Relaxed crystal structures

PrCuGe (P-6m2), relaxed in r2SCAN:
{"group": "P-6m2", "cell": {"a": 4.19, "c": 4.214}, "sites": [["Pr", "1a", 0, 0, 0], ["Cu", "1d", "1/3", "2/3", 0.5], ["Ge", "1f", "2/3", "1/3", 0.5]]}

NaGdCu2P2 (P-3m1), relaxed in r2SCAN:
{"group": "P-3m1", "cell": {"a": 3.984, "c": 7.878}, "sites": [["Na", "1a", 0, 0, 0], ["Gd", "1b", 0, 0, 0.5], ["Cu", "2d", "1/3", "2/3", 0.2522], ["P", "2d", "1/3", "2/3", 0.7316]]}

LiGdCu2As2 (P-3m1), relaxed in r2SCAN:
{"group": "P-3m1", "cell": {"a": 4.117, "c": 6.782}, "sites": [["Li", "1a", 0, 0, 0], ["Gd", "1b", 0, 0, 0.5], ["Cu", "2d", "1/3", "2/3", 0.1631], ["As", "2d", "1/3", "2/3", 0.762]]}

KGdCu2P2 (P-3m1), relaxed in r2SCAN:
{"group": "P-3m1", "cell": {"a": 4.008, "c": 8.736}, "sites": [["K", "1a", 0, 0, 0], ["Gd", "1b", 0, 0, 0.5], ["Cu", "2d", "1/3", "2/3", 0.281], ["P", "2d", "1/3", "2/3", 0.7092]]}

LiGdCu2P2 (P-3m1), relaxed in r2SCAN:
{"group": "P-3m1", "cell": {"a": 3.976, "c": 6.637}, "sites": [["Li", "1a", 0, 0, 0], ["Gd", "1b", 0, 0, 0.5], ["Cu", "2d", "1/3", "2/3", 0.1658], ["P", "2d", "1/3", "2/3", 0.7656]]}

GdCuSn (P63mc), relaxed in r2SCAN:
{"group": "P6_3mc", "cell": {"a": 4.538, "c": 7.392}, "sites": [["Gd", "2a", 0, 0, 0], ["Cu", "2b", "1/3", "2/3", 0.1826], ["Sn", "2b", "1/3", "2/3", 0.7686]]}

GdCuPb (P63/mmc), relaxed in r2SCAN:
{"group": "P6_3/mmc", "cell": {"a": 4.585, "c": 7.594}, "sites": [["Gd", "2a", 0, 0, 0], ["Cu", "2c", "1/3", "2/3", 0.25], ["Pb", "2d", "1/3", "2/3", 0.75]]}

PrCuGe (P63/mmc), relaxed in r2SCAN:
{"group": "P6_3/mmc", "cell": {"a": 4.267, "c": 8.077}, "sites": [["Pr", "2a", 0, 0, 0], ["Cu", "2c", "1/3", "2/3", 0.25], ["Ge", "2d", "1/3", "2/3", 0.75]]}

GdCuSi (P63/mmc), relaxed in r2SCAN:
{"group": "P6_3/mmc", "cell": {"a": 4.112, "c": 7.813}, "sites": [["Gd", "2a", 0, 0, 0], ["Cu", "2c", "1/3", "2/3", 0.25], ["Si", "2d", "1/3", "2/3", 0.75]]}

TiCuAl (Amm2), relaxed in r2SCAN:
{"group": "Amm2", "cell": {"a": 8.065, "b": 5.052, "c": 8.537}, "sites": [["Ti", "4c", 0.1797, 0, 0], ["Ti", "4c", 0.3076, 0, 0.327], ["Cu", "2a", 0, 0, 0.4932], ["Cu", "2b", 0.5, 0, 0.8258], ["Cu", "4d", 0, 0.2402, 0.2512], ["Al", "4c", 0.2374, 0, 0.6691], ["Al", "4e", 0.5, 0.2438, 0.0703]]}

ZrCuAl (Imma), relaxed in r2SCAN:
{"group": "Imma", "cell": {"a": 5.158, "b": 5.245, "c": 7.201}, "sites": [["Zr", "4e", 0, 0.25, 0.6251], ["Cu", "4c", 0.25, 0.25, 0.25], ["Al", "4a", 0, 0, 0]]}

HfCuAl (Amm2), relaxed in r2SCAN:
{"group": "Amm2", "cell": {"a": 8.26, "b": 5.195, "c": 8.828}, "sites": [["Hf", "4c", 0.1817, 0, 0], ["Hf", "4c", 0.3072, 0, 0.3307], ["Cu", "2a", 0, 0, 0.4948], ["Cu", "2b", 0.5, 0, 0.8289], ["Cu", "4d", 0, 0.2406, 0.2528], ["Al", "4c", 0.2371, 0, 0.6694], ["Al", "4e", 0.5, 0.2426, 0.074]]}

PrCuSn (P63mc), relaxed in r2SCAN:
{"group": "P6_3mc", "cell": {"a": 4.577, "c": 7.859}, "sites": [["Pr", "2a", 0, 0, 0], ["Cu", "2b", "1/3", "2/3", 0.2047], ["Sn", "2b", "1/3", "2/3", 0.765]]}
